Relaxed crystal structures

K2CrSe3 (C2/c), relaxed in r2SCAN+rVV10:
{"group": "C2/c", "cell": {"a": 11.853, "b": 8.427, "c": 6.838, "beta": 97.91}, "sites": [["K", "8f", 0.1583, 0.1633, 0.1849], ["Cr", "4e", 0, 0.5778, 0.25], ["Se", "4e", 0, 0.8519, 0.25], ["Se", "8f", 0.1336, 0.4538, 0.4911]]}

CdCr2Se4 (Fd-3m), relaxed in r2SCAN+rVV10:
{"group": "Fd-3m", "origin": 2, "cell": {"a": 10.761}, "sites": [["Cd", "8a", 0.125, 0.125, 0.125], ["Cr", "16d", 0.5, 0.5, 0.5], ["Se", "32e", 0.2644, 0.2644, 0.2644]]}

CaCr2Se4 (Fd-3m), relaxed in r2SCAN+rVV10:
{"group": "Fd-3m", "origin": 2, "cell": {"a": 11.037}, "sites": [["Ca", "8a", 0.125, 0.125, 0.125], ["Cr", "16d", 0.5, 0.5, 0.5], ["Se", "32e", 0.268, 0.268, 0.268]]}

CaSe (F-43m), no spin, relaxed in r2SCAN+rVV10:
{"group": "F-43m", "cell": {"a": 6.532}, "sites": [["Ca", "4a", 0, 0, 0], ["Se", "4c", 0.25, 0.25, 0.25]]}

KCrSe2 (Fd-3m), relaxed in r2SCAN+rVV10:
{"group": "Fd-3m", "origin": 2, "cell": {"a": 11.344}, "sites": [["K", "16c", 0, 0, 0], ["Cr", "16d", 0.5, 0.5, 0.5], ["Se", "32e", 0.2703, 0.2703, 0.2703]]}

KCrTe2 (R-3m), relaxed in r2SCAN+rVV10:
{"group": "R-3m", "cell": {"a": 4.125, "c": 23.652}, "sites": [["K", "3a", 0, 0, 0], ["Cr", "3b", 0, 0, 0.5], ["Te", "6c", 0, 0, 0.2277]]}

KCrTeSe (F-43m), relaxed in r2SCAN+rVV10:
{"group": "F-43m", "cell": {"a": 11.783}, "sites": [["K", "16e", 0.8836, 0.8836, 0.8836], ["Cr", "16e", 0.3685, 0.3685, 0.3685], ["Se", "16e", 0.1472, 0.1472, 0.1472], ["Te", "16e", 0.6075, 0.6075, 0.6075]]}

K4Cr4Te7Se (R3m), relaxed in r2SCAN+rVV10:
{"group": "R3m", "cell": {"a": 8.554, "c": 21.11}, "sites": [["K", "3a", 0, 0, 0.5], ["K", "9b", 0.1599, 0.8401, 0.3293], ["Cr", "3a", 0, 0, -0.0007], ["Cr", "9b", 0.8372, 0.1628, 0.1673], ["Se", "3a", 0, 0, 0.2263], ["Te", "3a", 0, 0, 0.7696], ["Te", "9b", 0.1407, 0.8593, 0.0896], ["Te", "9b", 0.8589, 0.1411, 0.91]]}

K4Cr4Te7Se (R3m), relaxed in HSE06:
{"group": "R3m", "cell": {"a": 8.618, "c": 21.265}, "sites": [["K", "3a", 0, 0, 0.5], ["K", "9b", 0.1602, 0.8398, 0.3294], ["Cr", "3a", 0, 0, -0.0006], ["Cr", "9b", 0.8373, 0.1627, 0.1674], ["Se", "3a", 0, 0, 0.2256], ["Te", "3a", 0, 0, 0.771], ["Te", "9b", 0.1396, 0.8604, 0.0899], ["Te", "9b", 0.86, 0.14, 0.9097]]}

CrSbSe3 (Pnma), relaxed in r2SCAN+rVV10:
{"group": "Pnma", "cell": {"a": 9.248, "b": 3.802, "c": 13.365}, "sites": [["Cr", "4c", 0.1568, 0.25, 0.0442], ["Sb", "4c", 0.0295, 0.25, 0.6583], ["Se", "4c", 0.1729, 0.25, 0.4837], ["Se", "4c", 0.286, 0.25, 0.2128], ["Se", "4c", 0.499, 0.25, 0.6075]]}

K4Cr4Te7Se (R3m), relaxed in r2SCAN+rVV10:
{"group": "R3m", "cell": {"a": 8.172, "c": 23.486}, "sites": [["K", "3a", 0, 0, 0], ["K", "9b", 0.4947, 0.5053, 0.9962], ["Cr", "3a", 0, 0, 0.4998], ["Cr", "9b", 0.5041, 0.4959, 0.5008], ["Se", "3a", 0, 0, 0.2233], ["Te", "9b", 0.4999, 0.5001, 0.2281], ["Te", "3a", 0, 0, 0.7731], ["Te", "9b", 0.5004, 0.4996, 0.7713]]}

K4Cr4Te7Se (P3m1), relaxed in r2SCAN+rVV10:
{"group": "P3m1", "cell": {"a": 8.145, "c": 7.912}, "sites": [["K", "1a", 0, 0, 0.5], ["K", "3d", 0.5047, 0.4953, 0.4897], ["Cr", "1a", 0, 0, -0.0029], ["Cr", "3d", 0.5043, 0.4957, 0.0021], ["Se", "1c", "2/3", "1/3", 0.1686], ["Te", "3d", 0.1657, 0.8343, 0.1825], ["Te", "1b", "1/3", "2/3", 0.8204], ["Te", "3d", 0.8329, 0.1671, 0.8138]]}
